Relaxed structures from a DFT study of the CsCl-type RhAl(110) / 7 atomic planes of Ta-terminated rock-salt TaN(111) / CsCl-type RhAl(110) junction

They can include metastable forms and reference structures, such as a clean host or a free molecule. Learned potentials proposed many of the starting structures, and made any amorphous part.

The stack (Al79N36Rh79Ta48), relaxed in r2SCAN under constraints:
242
Lattice="6.044 0 0 0 16.6176 0 0 0 43" pbc="T T F"
Al 1.511 0 6.5
Al 4.533 0 6.5
Rh 0 2.077 6.5
Rh 3.022 2.077 6.5
Al 1.511 4.154 6.5
Al 4.533 4.154 6.5
Rh 0 6.232 6.5
Rh 3.022 6.232 6.5
Al 1.511 8.309 6.5
Al 4.533 8.309 6.5
Rh 0 10.386 6.5
Rh 3.022 10.386 6.5
Al 1.511 12.463 6.5
Al 4.533 12.463 6.5
Rh 0 14.54 6.5
Rh 3.022 14.54 6.5
Rh 0 0 8.604
Rh 3.022 0 8.604
Al 1.511 2.077 8.604
Al 4.533 2.077 8.604
Rh 0 4.154 8.604
Rh 3.022 4.154 8.604
Al 1.511 6.232 8.604
Al 4.533 6.232 8.604
Rh 0 8.309 8.604
Rh 3.022 8.309 8.604
Al 1.511 10.386 8.604
Al 4.533 10.386 8.604
Rh 0 12.463 8.604
Rh 3.022 12.463 8.604
Al 1.511 14.54 8.604
Al 4.533 14.54 8.604
Rh 0.004 2.084 10.654
Rh 3.017 2.083 10.654
Al 1.51 4.162 10.695
Al 4.533 4.163 10.695
Rh 0 6.232 10.706
Rh 3.022 6.232 10.706
Al 1.511 8.302 10.7
Al 4.532 8.304 10.699
Rh 0 10.395 10.722
Rh 3.021 10.395 10.722
Al 1.51 12.475 10.727
Al 4.532 12.472 10.725
Rh 3.02 14.52 10.71
Rh 6.043 14.521 10.709
Al 1.51 16.602 10.687
Al 4.531 16.603 10.69
Rh 3.034 0.028 12.745
Rh 6.026 0.027 12.74
Al 1.512 2.025 12.744
Al 4.532 2.07 12.699
Rh 0.005 4.104 12.799
Rh 3.017 4.105 12.797
Rh 3.021 8.279 12.789
Rh 6.043 8.278 12.789
Al 1.51 10.398 12.836
Al 4.532 10.4 12.835
Al 1.51 6.17 12.88
Al 4.533 6.174 12.873
Rh 0 12.501 12.862
Rh 3.019 12.501 12.862
Al 1.509 14.626 12.909
Al 4.531 14.597 12.881
Al 4.534 0.354 14.815
Al 4.524 3.871 14.837
Al 1.506 3.609 14.888
Al 1.51 8.295 14.881
Al 4.533 8.279 14.879
Rh 3.025 10.359 14.946
Rh 6.04 10.359 14.945
Rh 0.006 6.132 15.011
Rh 3.016 6.136 15.01
Al 1.51 12.579 14.985
Al 4.531 12.608 14.984
Rh 0.008 14.764 15.028
Rh 3.01 14.765 15.028
Rh 1.473 0.821 15.054
Ta 3.025 1.98 16.962
Ta 6.024 1.984 16.962
Ta 1.509 15.914 17.13
Ta 1.511 5.005 17.224
Ta 0.003 7.873 17.189
Ta 3.019 7.874 17.189
Ta 1.509 10.696 17.213
Ta 4.532 10.702 17.214
Ta 4.53 5.033 17.262
Ta 3.024 13.226 17.323
Ta 6.038 13.228 17.323
Ta 4.527 15.886 17.275
N 3.026 3.772 18.142
N 6.028 3.78 18.15
N 1.502 1.334 18.417
N 4.525 1.307 18.437
N 4.533 7.09 18.445
N 0 9.674 18.41
N 3.023 9.674 18.411
N 1.511 7.106 18.453
N 0.033 15.018 18.493
N 2.981 15.016 18.493
N 1.51 12.436 18.749
N 4.533 12.438 18.755
Ta 0.007 5.894 19.499
Ta 3.017 5.895 19.502
Ta 3.014 0.32 19.627
Ta 6.042 0.319 19.626
Ta 1.505 3.358 19.648
Ta 4.52 3.372 19.673
Ta 1.511 8.881 19.8
Ta 4.534 8.874 19.795
Ta 0 11.344 19.903
Ta 3.023 11.344 19.903
Ta 1.507 14.498 19.984
Ta 4.529 14.482 19.957
N 0.002 7.618 20.694
N 3.024 7.62 20.696
N 3.006 2.257 20.767
N 6.031 2.261 20.766
N 1.515 5.316 20.967
N 4.538 5.313 20.958
N 3.021 13.414 21.134
N 6.038 13.413 21.133
N 1.498 16.493 21.158
N 4.52 16.488 21.156
N 1.513 11.106 21.44
N 4.535 11.108 21.442
Ta 0.01 4.239 22.109
Ta 3.029 4.241 22.108
Ta 1.515 7.385 22.227
Ta 4.538 7.387 22.227
Ta 1.495 1.848 22.27
Ta 4.516 1.848 22.266
Ta 0.001 9.844 22.325
Ta 3.024 9.843 22.325
Ta 3.001 15.4 22.323
Ta 6.032 15.399 22.324
Ta 1.51 12.846 22.617
Ta 4.533 12.847 22.616
N 0.009 6.236 23.343
N 3.032 6.235 23.342
N 3.009 0.857 23.456
N 6.03 0.856 23.456
N 1.52 3.689 23.559
N 4.542 3.688 23.557
N 1.518 9.052 23.727
N 4.539 9.052 23.727
N 0.001 11.683 23.702
N 3.021 11.683 23.702
N 4.508 14.978 23.844
N 1.485 14.99 23.853
Ta 0.01 2.812 24.809
Ta 3.031 2.812 24.809
Ta 1.525 5.484 24.79
Ta 4.547 5.483 24.789
Ta 1.507 0.208 24.933
Ta 4.528 0.203 24.925
Ta 0.012 7.976 24.906
Ta 3.034 7.976 24.906
Ta 1.511 10.852 24.931
Ta 4.534 10.855 24.931
Ta 2.983 13.759 24.852
Ta 6.003 13.762 24.857
Rh 1.541 3.516 27.131
Rh 4.563 3.517 27.131
Al 0.042 1.372 27.203
Al 3.067 1.372 27.203
Al 0.027 5.582 27.155
Al 3.049 5.582 27.155
Rh 1.537 7.654 27.197
Rh 4.559 7.654 27.197
Al 0.031 9.765 27.173
Al 3.054 9.765 27.173
Rh 1.573 11.928 27.229
Rh 4.596 11.928 27.23
Rh 1.587 15.872 27.285
Rh 4.609 15.87 27.281
Al 3.099 13.904 27.548
Al 0.078 13.904 27.551
Rh 1.561 1.429 29.331
Rh 4.582 1.429 29.331
Al 0.042 3.503 29.276
Al 3.064 3.503 29.276
Rh 1.551 5.578 29.339
Rh 4.573 5.578 29.339
Al 0.039 7.656 29.318
Al 3.061 7.656 29.318
Rh 1.556 9.742 29.32
Rh 4.578 9.742 29.321
Al 0.056 11.799 29.367
Al 3.078 11.799 29.367
Al 0.061 15.984 29.383
Al 3.084 15.984 29.383
Rh 1.577 13.884 29.522
Rh 4.599 13.884 29.521
Rh 1.558 3.505 31.439
Rh 4.58 3.505 31.439
Rh 1.557 7.659 31.445
Rh 4.579 7.659 31.445
Al 0.05 1.444 31.462
Al 3.072 1.444 31.463
Al 0.046 5.577 31.451
Al 3.068 5.577 31.451
Al 0.049 9.723 31.459
Al 3.07 9.723 31.459
Rh 1.563 11.782 31.485
Rh 4.585 11.782 31.485
Al 0.056 13.887 31.544
Al 3.078 13.887 31.544
Rh 1.565 15.995 31.487
Rh 4.587 15.995 31.487
Rh 1.561 1.426 33.568
Rh 4.583 1.426 33.568
Al 0.05 3.504 33.568
Al 3.072 3.504 33.568
Rh 1.561 5.581 33.568
Rh 4.583 5.581 33.568
Al 0.05 7.658 33.568
Al 3.072 7.658 33.568
Rh 1.561 9.735 33.568
Rh 4.583 9.735 33.568
Al 0.05 11.812 33.568
Al 3.072 11.812 33.568
Rh 1.561 13.89 33.568
Rh 4.583 13.89 33.568
Al 0.05 15.967 33.568
Al 3.072 15.967 33.568
Al 0.05 1.426 35.672
Al 3.072 1.426 35.672
Rh 1.561 3.504 35.672
Rh 4.583 3.504 35.672
Al 0.05 5.581 35.672
Al 3.072 5.581 35.672
Rh 1.561 7.658 35.672
Rh 4.583 7.658 35.672
Al 0.05 9.735 35.672
Al 3.072 9.735 35.672
Rh 1.561 11.812 35.672
Rh 4.583 11.812 35.672
Al 0.05 13.89 35.672
Al 3.072 13.89 35.672
Rh 1.561 15.967 35.672
Rh 4.583 15.967 35.672

The stack (Al79N36Rh79Ta48), relaxed in r2SCAN under constraints:
242
Lattice="6.044 0 0 0 16.6176 0 0 0 43" pbc="T T F"
Al 1.511 0 6.5
Al 4.533 0 6.5
Rh 0 2.077 6.5
Rh 3.022 2.077 6.5
Al 1.511 4.154 6.5
Al 4.533 4.154 6.5
Rh 0 6.232 6.5
Rh 3.022 6.232 6.5
Al 1.511 8.309 6.5
Al 4.533 8.309 6.5
Rh 0 10.386 6.5
Rh 3.022 10.386 6.5
Al 1.511 12.463 6.5
Al 4.533 12.463 6.5
Rh 0 14.54 6.5
Rh 3.022 14.54 6.5
Rh 0 0 8.604
Rh 3.022 0 8.604
Al 1.511 2.077 8.604
Al 4.533 2.077 8.604
Rh 0 4.154 8.604
Rh 3.022 4.154 8.604
Al 1.511 6.232 8.604
Al 4.533 6.232 8.604
Rh 0 8.309 8.604
Rh 3.022 8.309 8.604
Al 1.511 10.386 8.604
Al 4.533 10.386 8.604
Rh 0 12.463 8.604
Rh 3.022 12.463 8.604
Al 1.511 14.54 8.604
Al 4.533 14.54 8.604
Rh 0.002 2.087 10.67
Rh 3.024 2.086 10.67
Al 1.511 4.176 10.684
Al 4.533 4.176 10.684
Rh 3.021 6.249 10.711
Rh 6.043 6.249 10.711
Al 1.509 8.317 10.713
Al 4.531 8.317 10.713
Rh 3.02 10.398 10.733
Rh 6.042 10.398 10.733
Al 1.51 12.459 10.728
Al 4.532 12.459 10.728
Rh 0 14.504 10.708
Rh 3.022 14.504 10.708
Al 1.513 16.594 10.652
Al 4.535 16.594 10.652
Al 1.518 2.082 12.723
Al 4.54 2.082 12.723
Rh 0.006 16.582 12.698
Rh 3.028 16.582 12.698
Rh 0.001 4.177 12.775
Rh 3.023 4.177 12.775
Rh 3.017 8.312 12.823
Rh 6.039 8.313 12.824
Al 1.508 6.241 12.861
Al 4.53 6.241 12.861
Al 1.505 10.394 12.862
Al 4.528 10.394 12.862
Rh 3.018 12.479 12.887
Rh 6.04 12.479 12.887
Al 1.512 14.528 12.877
Al 4.534 14.528 12.877
Al 1.523 0.029 14.733
Al 4.546 0.029 14.733
Rh 0.015 2.031 14.744
Rh 3.037 2.031 14.743
Al 1.508 4.118 14.889
Al 4.533 4.117 14.889
Rh 3.015 6.232 15.005
Rh 6.037 6.234 15.005
Al 1.502 8.311 14.982
Al 4.523 8.31 14.982
Rh 3.01 10.376 14.986
Rh 6.031 10.377 14.989
Al 1.5 12.468 15.044
Al 4.521 12.468 15.044
Rh 0 14.635 15.085
Rh 3.022 14.635 15.087
Ta 2.994 2.848 17.092
Ta 6.018 2.838 17.097
Ta 1.496 5.498 17.33
Ta 4.517 5.496 17.331
Ta 3.007 8.146 17.336
Ta 6.029 8.144 17.338
Ta 1.496 10.595 17.304
Ta 4.514 10.595 17.302
Ta 6.018 13.38 17.349
Ta 2.996 13.382 17.353
Ta 1.471 16.177 17.494
Ta 4.477 16.176 17.492
N 2.987 1.016 18.121
N 6.009 1.005 18.129
N 3 11.602 18.547
N 6.021 11.598 18.54
N 1.48 3.409 18.557
N 4.501 3.41 18.555
N 3.01 6.367 18.581
N 6.032 6.364 18.58
N 1.484 14.141 18.645
N 4.51 14.142 18.646
N 1.496 8.866 18.814
N 4.517 8.867 18.812
Ta 1.484 1.432 19.665
Ta 4.497 1.433 19.664
Ta 2.986 4.417 19.663
Ta 6.008 4.415 19.663
Ta 6.018 15.27 19.744
Ta 2.995 15.261 19.754
Ta 1.504 6.923 20.021
Ta 4.528 6.925 20.023
Ta 3.009 9.927 19.988
Ta 6.031 9.928 19.992
Ta 1.476 12.288 20.02
Ta 4.512 12.293 20.021
N 2.989 2.486 20.887
N 6.011 2.484 20.888
N 2.994 13.453 21.034
N 6.021 13.459 21.028
N 1.476 4.875 21.147
N 4.496 4.873 21.146
N 3.014 8.004 21.242
N 6.035 8.004 21.249
N 1.474 15.706 21.287
N 4.51 15.705 21.284
N 1.5 10.406 21.476
N 4.523 10.404 21.473
Ta 2.992 0.45 21.942
Ta 6.014 0.464 21.927
Ta 2.988 5.995 22.234
Ta 6.008 5.986 22.233
Ta 1.483 2.996 22.376
Ta 4.496 2.995 22.376
Ta 3.013 11.559 22.548
Ta 1.476 14.008 22.538
Ta 4.517 14.006 22.53
Ta 6.021 11.55 22.566
Ta 1.504 8.592 22.784
Ta 4.52 8.59 22.792
N 1.475 1.117 23.431
N 4.501 1.114 23.433
N 2.988 4.019 23.516
N 6.009 4.013 23.512
N 1.48 6.487 23.646
N 4.504 6.486 23.648
N 2.993 15.14 23.656
N 6.01 15.096 23.703
N 3.03 9.803 23.753
N 6.036 9.794 23.785
N 1.513 12.105 23.99
N 4.51 12.128 24.017
Ta 2.983 2.14 24.768
Ta 6.006 2.134 24.772
Ta 1.473 4.735 24.936
Ta 4.499 4.735 24.936
Ta 2.994 7.318 24.893
Ta 6.017 7.34 24.881
Ta 3.012 13.3 24.949
Ta 1.467 16.147 24.855
Ta 4.5 16.148 24.858
Ta 0.014 13.223 24.987
Ta 1.551 10.212 25.226
Ta 4.518 10.211 25.254
Rh 2.972 0.009 27.11
Rh 5.989 0.026 27.124
Al 1.463 2.127 27.121
Al 4.483 2.131 27.121
Rh 2.964 8.708 27.114
Rh 5.977 8.755 27.14
Rh 2.973 4.215 27.167
Rh 5.996 4.211 27.165
Al 1.46 6.504 27.172
Al 4.478 6.502 27.173
Al 0.157 11.474 27.23
Rh 2.747 12.241 27.225
Al 1.431 14.444 27.176
Al 4.494 14.395 27.162
Rh 5.982 6.373 29.248
Al 1.437 8.482 29.247
Al 4.466 8.484 29.246
Al 1.448 0.062 29.25
Al 4.465 0.066 29.25
Rh 2.96 2.147 29.297
Rh 5.983 2.149 29.303
Al 1.451 4.259 29.259
Al 4.474 4.259 29.259
Rh 2.96 6.364 29.262
Al 4.441 12.501 29.263
Rh 2.954 14.581 29.259
Rh 5.96 14.619 29.292
Rh 2.937 10.481 29.412
Rh 5.959 10.52 29.44
Al 1.425 12.543 29.378
Rh 2.953 0.085 31.382
Rh 5.975 0.102 31.402
Al 1.445 2.172 31.389
Al 4.466 2.172 31.389
Rh 2.955 4.258 31.381
Rh 5.977 4.264 31.378
Al 1.441 6.337 31.382
Al 4.467 6.338 31.381
Rh 2.95 8.376 31.413
Rh 5.973 8.389 31.411
Al 1.453 10.482 31.419
Al 4.436 10.483 31.417
Rh 2.953 12.592 31.436
Rh 5.961 12.588 31.436
Al 1.436 14.644 31.396
Al 4.462 14.642 31.393
Al 1.44 0.102 33.497
Al 4.462 0.102 33.497
Rh 2.951 2.179 33.497
Rh 5.973 2.179 33.497
Al 1.44 4.256 33.497
Al 4.462 4.256 33.497
Rh 2.951 6.333 33.497
Rh 5.973 6.333 33.497
Al 1.44 8.41 33.497
Al 4.462 8.41 33.497
Rh 2.951 10.488 33.497
Rh 5.973 10.488 33.497
Al 1.44 12.565 33.497
Al 4.462 12.565 33.497
Rh 2.951 14.642 33.497
Rh 5.973 14.642 33.497
Rh 2.951 0.102 35.6
Rh 5.973 0.102 35.6
Al 1.44 2.179 35.6
Al 4.462 2.179 35.6
Rh 2.951 4.256 35.6
Rh 5.973 4.256 35.6
Al 1.44 6.333 35.6
Al 4.462 6.333 35.6
Rh 2.951 8.41 35.6
Rh 5.973 8.41 35.6
Al 1.44 10.488 35.6
Al 4.462 10.488 35.6
Rh 2.951 12.565 35.6
Rh 5.973 12.565 35.6
Al 1.44 14.642 35.6
Al 4.462 14.642 35.6

The stack (Al79N36Rh79Ta48), relaxed in r2SCAN under constraints:
242
Lattice="6.044 0 0 0 16.6176 0 0 0 43" pbc="T T F"
Al 1.511 0 6.5
Al 4.533 0 6.5
Rh 0 2.077 6.5
Rh 3.022 2.077 6.5
Al 1.511 4.154 6.5
Al 4.533 4.154 6.5
Rh 0 6.232 6.5
Rh 3.022 6.232 6.5
Al 1.511 8.309 6.5
Al 4.533 8.309 6.5
Rh 0 10.386 6.5
Rh 3.022 10.386 6.5
Al 1.511 12.463 6.5
Al 4.533 12.463 6.5
Rh 0 14.54 6.5
Rh 3.022 14.54 6.5
Rh 0 0 8.604
Rh 3.022 0 8.604
Al 1.511 2.077 8.604
Al 4.533 2.077 8.604
Rh 0 4.154 8.604
Rh 3.022 4.154 8.604
Al 1.511 6.232 8.604
Al 4.533 6.232 8.604
Rh 0 8.309 8.604
Rh 3.022 8.309 8.604
Al 1.511 10.386 8.604
Al 4.533 10.386 8.604
Rh 0 12.463 8.604
Rh 3.022 12.463 8.604
Al 1.511 14.54 8.604
Al 4.533 14.54 8.604
Al 1.513 0.007 10.722
Al 4.537 0.008 10.722
Rh 3.022 2.045 10.693
Rh 0 2.057 10.695
Al 1.524 4.146 10.689
Al 4.507 4.147 10.691
Rh 6.032 6.248 10.668
Rh 3.024 6.252 10.666
Al 1.507 8.303 10.702
Al 4.534 8.302 10.704
Rh 0.003 10.384 10.692
Rh 3.024 10.368 10.71
Al 1.517 12.462 10.702
Al 4.538 12.462 10.702
Rh 3.027 14.549 10.718
Rh 0.005 14.555 10.721
Rh 3.006 4.145 12.705
Rh 6.03 4.184 12.677
Al 1.499 6.203 12.727
Rh 3.031 0.034 12.845
Al 4.513 6.16 12.846
Rh 3.026 8.241 12.831
Rh 6.031 8.275 12.809
Al 1.52 10.345 12.82
Al 4.538 10.35 12.82
Rh 0.012 12.441 12.78
Rh 3.033 12.441 12.784
Al 1.524 14.55 12.845
Al 4.546 14.55 12.845
Rh 0.009 0.043 12.858
Al 1.509 2.146 12.869
Al 4.536 2.149 12.87
Al 1.53 0.152 14.946
Al 4.554 0.151 14.946
Al 0.252 5.139 14.89
Rh 2.824 5.919 14.89
Al 1.508 8.107 14.921
Al 4.553 8.06 14.938
Rh 0.018 10.304 14.923
Rh 3.045 10.295 14.932
Al 1.535 12.416 14.936
Al 4.557 12.42 14.936
Rh 0.024 14.504 14.941
Rh 3.045 14.509 14.942
Rh 3.037 2.334 15.004
Rh 0.007 2.395 14.976
Ta 1.625 3.866 16.883
Ta 4.585 3.862 16.851
Ta 3.067 0.936 17.24
Ta 0.079 6.945 17.187
Ta 3.087 6.984 17.187
Ta 1.545 9.859 17.177
Ta 4.572 9.858 17.173
Ta 1.548 15.005 17.209
Ta 4.575 15.006 17.209
Ta 0.046 0.962 17.252
Ta 0.035 12.445 17.267
Ta 3.057 12.449 17.269
N 1.586 5.757 18.111
N 4.581 5.776 18.088
N 0.062 3.454 18.332
N 3.103 3.478 18.376
N 0.041 8.892 18.411
N 3.066 8.912 18.44
N 1.556 0.131 18.524
N 4.581 0.131 18.523
N 1.552 11.47 18.565
N 4.573 11.466 18.563
N 3.064 14.26 18.648
N 0.042 14.26 18.65
Ta 1.58 2.239 19.303
Ta 4.588 2.237 19.295
Ta 0.055 5.189 19.547
Ta 1.55 7.753 19.535
Ta 4.584 7.753 19.539
Ta 3.087 5.209 19.57
Ta 1.555 13.222 19.8
Ta 4.575 13.221 19.798
Ta 0.044 10.726 19.991
Ta 3.067 10.719 19.989
Ta 0.042 16.2 19.954
Ta 3.064 16.205 19.951
N 1.571 4.062 20.662
N 4.595 4.064 20.667
N 0.058 1.681 20.846
N 1.552 9.463 20.822
N 4.581 9.463 20.824
N 3.083 1.678 20.854
N 0.047 7.278 21.063
N 3.069 7.27 21.059
N 1.556 15.104 21.108
N 4.576 15.103 21.107
N 0.043 12.703 21.244
N 3.065 12.703 21.244
Ta 1.555 6.036 21.93
Ta 4.582 6.041 21.932
Ta 1.565 0.598 22.031
Ta 4.592 0.598 22.031
Ta 0.058 3.566 22.124
Ta 3.079 3.566 22.131
Ta 3.067 9 22.345
Ta 1.556 11.544 22.34
Ta 4.578 11.542 22.34
Ta 0.047 9.002 22.351
Ta 0.045 14.568 22.642
Ta 3.068 14.568 22.644
N 1.565 2.559 23.31
N 4.588 2.559 23.311
N 0.049 5.317 23.374
N 3.071 5.32 23.371
N 0.052 0.046 23.47
N 3.074 0.046 23.468
N 1.559 7.861 23.467
N 4.58 7.861 23.467
N 1.555 13.293 23.516
N 4.577 13.291 23.514
N 0.045 10.935 23.796
N 3.068 10.931 23.794
Ta 1.563 4.383 24.697
Ta 4.584 4.383 24.698
Ta 1.555 9.732 24.748
Ta 4.579 9.731 24.749
Ta 0.052 1.833 24.757
Ta 3.074 1.832 24.757
Ta 0.05 6.937 24.775
Ta 3.073 6.935 24.775
Ta 1.562 15.875 24.763
Ta 4.583 15.875 24.762
Ta 0.044 12.809 24.921
Ta 3.066 12.808 24.922
Al 0.051 8.68 27.048
Al 3.072 8.68 27.048
Al 0.054 0.231 27.072
Al 3.076 0.231 27.072
Rh 1.565 2.412 27.064
Rh 4.586 2.412 27.063
Al 0.052 4.471 27.058
Al 3.073 4.471 27.06
Rh 1.562 6.551 27.077
Rh 4.584 6.551 27.077
Rh 1.562 10.795 27.14
Rh 4.585 10.795 27.141
Rh 1.566 14.694 27.124
Rh 4.588 14.694 27.124
Al 0.055 12.751 27.53
Al 3.077 12.75 27.53
Rh 1.565 0.294 29.206
Rh 4.587 0.294 29.206
Al 0.053 2.382 29.19
Al 3.075 2.382 29.19
Al 0.052 6.533 29.21
Al 3.074 6.533 29.209
Rh 1.562 8.608 29.217
Rh 4.584 8.608 29.217
Rh 1.563 4.462 29.253
Rh 4.585 4.462 29.253
Al 0.052 10.652 29.277
Al 3.074 10.652 29.276
Al 0.054 14.86 29.264
Al 3.076 14.86 29.264
Rh 1.565 12.755 29.455
Rh 4.587 12.755 29.455
Rh 1.564 2.37 31.341
Rh 4.586 2.37 31.34
Al 0.053 0.312 31.354
Al 3.075 0.312 31.354
Al 0.053 4.45 31.355
Al 3.075 4.45 31.355
Rh 1.563 6.531 31.35
Rh 4.585 6.531 31.35
Al 0.052 8.589 31.359
Al 3.074 8.589 31.359
Rh 1.564 10.647 31.394
Rh 4.586 10.647 31.394
Rh 1.564 14.87 31.387
Rh 4.586 14.87 31.387
Al 0.053 12.759 31.463
Al 3.075 12.759 31.463
Rh 1.564 0.295 33.472
Rh 4.586 0.295 33.472
Al 0.053 2.372 33.472
Al 3.075 2.372 33.472
Rh 1.564 4.449 33.472
Rh 4.586 4.449 33.472
Al 0.053 6.527 33.472
Al 3.075 6.527 33.472
Rh 1.564 8.604 33.472
Rh 4.586 8.604 33.472
Al 0.053 10.681 33.472
Al 3.075 10.681 33.472
Rh 1.564 12.758 33.472
Rh 4.586 12.758 33.472
Al 0.053 14.835 33.472
Al 3.075 14.835 33.472
Al 0.053 0.295 35.575
Al 3.075 0.295 35.575
Rh 1.564 2.372 35.575
Rh 4.586 2.372 35.575
Al 0.053 4.449 35.575
Al 3.075 4.449 35.575
Rh 1.564 6.527 35.575
Rh 4.586 6.527 35.575
Al 0.053 8.604 35.575
Al 3.075 8.604 35.575
Rh 1.564 10.681 35.575
Rh 4.586 10.681 35.575
Al 0.053 12.758 35.575
Al 3.075 12.758 35.575
Rh 1.564 14.835 35.575
Rh 4.586 14.835 35.575

One of the parted halves (Al40N36Rh40Ta48), relaxed in r2SCAN with the first 32 atoms held:
164
Lattice="6.044 0 0 0 16.6176 0 0 0 43" pbc="T T F"
Al 1.511 0 6.5
Al 4.533 0 6.5
Rh 0 2.077 6.5
Rh 3.022 2.077 6.5
Al 1.511 4.154 6.5
Al 4.533 4.154 6.5
Rh 0 6.232 6.5
Rh 3.022 6.232 6.5
Al 1.511 8.309 6.5
Al 4.533 8.309 6.5
Rh 0 10.386 6.5
Rh 3.022 10.386 6.5
Al 1.511 12.463 6.5
Al 4.533 12.463 6.5
Rh 0 14.54 6.5
Rh 3.022 14.54 6.5
Rh 0 0 8.604
Rh 3.022 0 8.604
Al 1.511 2.077 8.604
Al 4.533 2.077 8.604
Rh 0 4.154 8.604
Rh 3.022 4.154 8.604
Al 1.511 6.232 8.604
Al 4.533 6.232 8.604
Rh 0 8.309 8.604
Rh 3.022 8.309 8.604
Al 1.511 10.386 8.604
Al 4.533 10.386 8.604
Rh 0 12.463 8.604
Rh 3.022 12.463 8.604
Al 1.511 14.54 8.604
Al 4.533 14.54 8.604
Al 1.511 12.452 10.627
Al 4.533 12.451 10.64
Al 1.511 0.017 10.698
Al 4.533 0.018 10.699
Rh 0 2.085 10.721
Rh 3.022 2.085 10.721
Al 1.511 4.161 10.715
Al 4.533 4.161 10.715
Rh 0 6.242 10.729
Rh 3.022 6.242 10.73
Al 1.511 8.301 10.726
Al 4.533 8.3 10.724
Rh 0.001 10.351 10.696
Rh 3.021 10.351 10.696
Rh 0.001 14.561 10.679
Rh 3.02 14.561 10.679
Rh 0.017 12.443 12.658
Rh 3.006 12.443 12.658
Rh 0.004 0.007 12.814
Rh 3.018 0.007 12.814
Rh 0 4.166 12.819
Rh 3.021 4.166 12.819
Al 4.533 10.362 12.829
Al 1.511 14.545 12.782
Al 4.533 14.551 12.756
Al 1.511 2.086 12.868
Al 4.533 2.085 12.865
Al 1.51 6.243 12.869
Al 4.533 6.243 12.869
Rh 0 8.319 12.876
Rh 3.021 8.319 12.876
Al 1.511 10.371 12.852
Al 4.533 12.455 14.574
Al 1.512 12.485 14.724
Rh 3.044 14.455 14.841
Rh 6.021 14.454 14.841
Al 1.51 16.566 14.941
Al 4.533 16.582 14.917
Rh 3.023 2.106 14.993
Rh 6.041 2.106 14.993
Al 1.511 4.167 14.99
Al 4.532 4.168 14.987
Rh 0 6.239 14.997
Rh 3.021 6.239 14.996
Al 4.533 8.352 15.047
Rh 0 10.491 15
Rh 3.023 10.491 15.001
Al 1.51 8.358 15.053
Ta 4.529 12.677 17.195
Ta 3.049 15.436 17.193
Ta 6.013 15.432 17.194
Ta 1.51 1.412 17.301
Ta 4.532 1.415 17.302
Ta 3.023 4.064 17.347
Ta 6.042 4.064 17.346
Ta 1.509 6.576 17.314
Ta 4.531 6.57 17.312
Ta 3.051 9.442 17.342
Ta 6.01 9.444 17.342
Ta 1.513 12.165 17.501
N 0.056 13.631 18.263
N 2.965 13.637 18.262
N 0.005 7.615 18.482
N 3.013 7.615 18.483
N 0.001 2.246 18.57
N 3.019 2.247 18.569
N 1.509 10.135 18.638
N 1.509 16.087 18.604
N 4.531 16.067 18.651
N 1.51 4.764 18.791
N 4.532 4.76 18.796
N 4.531 9.976 18.778
Ta 3.059 11.249 19.682
Ta 6.001 11.251 19.68
Ta 0.004 0.385 19.82
Ta 3.013 0.386 19.821
Ta 1.513 13.805 19.847
Ta 4.532 13.81 19.772
Ta 0 5.863 19.921
Ta 3.023 5.862 19.922
Ta 1.511 2.814 20.005
Ta 4.532 2.815 20.007
Ta 1.508 8.227 19.953
Ta 4.531 8.217 19.965
N 3.027 14.987 20.954
N 6.038 14.985 20.954
N 0.003 3.956 21.109
N 3.019 3.956 21.109
N 0.002 9.394 21.067
N 3.017 9.392 21.069
N 1.509 11.871 21.115
N 4.531 11.92 21.15
N 1.508 0.819 21.303
N 4.531 0.826 21.299
N 1.51 6.346 21.396
N 4.533 6.314 21.408
Ta 0.005 13.031 22.232
Ta 3.015 13.032 22.23
Ta 3.017 1.972 22.4
Ta 6.043 1.972 22.4
Ta 1.509 10.009 22.51
Ta 4.531 10.007 22.513
Ta 1.509 15.55 22.485
Ta 4.531 15.552 22.476
Ta 1.511 4.501 22.595
Ta 4.534 4.498 22.592
Ta 0 7.474 22.553
Ta 3.02 7.473 22.554
N 3.023 11.175 23.528
N 6.042 11.175 23.529
N 0.001 0.094 23.557
N 3.017 0.096 23.557
N 1.512 13.582 23.646
N 4.533 13.589 23.64
N 3.022 5.55 23.692
N 0.001 5.551 23.693
N 1.509 2.484 23.852
N 4.531 2.475 23.85
Ta 0 14.597 24.756
Ta 3.027 14.594 24.758
Ta 0 3.615 24.857
Ta 3.023 3.618 24.855
Ta 1.511 6.427 24.924
Ta 4.533 6.426 24.922
Ta 1.512 11.866 24.886
Ta 4.533 11.868 24.89
Ta 1.508 0.633 24.957
Ta 4.53 0.632 24.955
Ta 3.023 9.148 25.02
Ta 6.043 9.148 25.021
N 1.511 8.169 25.883
N 4.533 8.166 25.883
